Relaxed structures: F-43m InSb(110) on Pnma PrScO3(100)

3 cells of InSb(110) on 2 of PrScO3(100), with [1-1-2] along [010]; the film is strained by +0.5% and −0.8% in the plane and +0.2% along its normal. The learned potential PET-MAD placed the film on the substrate, for up to three pairs of terminations. DFT then relaxed up to 6 Å on each side of the interface, with the rest of the substrate held and the rest of the film rigid, and the same atoms of each slab alone.

The strained slab of F-43m InSb(110) alone (30 In and 30 Sb atoms), relaxed in r2SCAN+rVV10:
60
Lattice="0 8.0379 0 -11.2169 0 0 0 0 34.56" pbc="T T F"
Sb -5.764 1.558 6.614
Sb -9.501 4.238 6.613
Sb -2.024 6.916 6.614
In -8.434 1.775 7.441
In -0.955 4.454 7.441
In -4.695 7.133 7.441
In -4.998 2.668 9.117
In -8.738 5.348 9.117
In -1.259 8.027 9.117
Sb -2.173 2.677 9.227
Sb -5.912 5.356 9.227
Sb -9.65 8.036 9.228
In -8.701 1.386 11.499
Sb -5.882 1.385 11.499
Sb -9.621 4.064 11.499
In -1.223 4.066 11.499
In -4.962 6.745 11.499
Sb -2.143 6.743 11.499
Sb -9.621 0.045 13.812
In -1.223 0.047 13.811
In -4.962 2.726 13.811
Sb -2.143 2.724 13.812
In -8.701 5.405 13.811
Sb -5.882 5.404 13.812
In -8.701 1.386 16.123
Sb -5.882 1.385 16.124
Sb -9.621 4.064 16.124
In -1.223 4.066 16.123
In -4.962 6.745 16.123
Sb -2.143 6.743 16.124
Sb -9.621 0.045 18.436
In -1.223 0.047 18.435
In -4.962 2.726 18.435
Sb -2.143 2.724 18.436
In -8.701 5.405 18.435
Sb -5.882 5.404 18.436
In -8.701 1.386 20.748
Sb -5.882 1.385 20.748
Sb -9.621 4.064 20.748
In -1.223 4.066 20.748
In -4.962 6.745 20.748
Sb -2.143 6.743 20.748
Sb -9.621 0.045 23.06
In -1.223 0.047 23.06
In -4.962 2.726 23.06
Sb -2.143 2.724 23.06
In -8.701 5.405 23.06
Sb -5.882 5.404 23.06
Sb -5.904 1.344 25.339
Sb -9.643 4.023 25.339
Sb -2.165 6.702 25.339
In -8.727 1.34 25.431
In -1.249 4.019 25.431
In -4.988 6.698 25.431
In -0.955 0.44 27.117
In -4.693 3.119 27.117
In -8.432 5.799 27.117
Sb -9.504 0.215 27.935
Sb -2.026 2.894 27.935
Sb -5.765 5.573 27.935
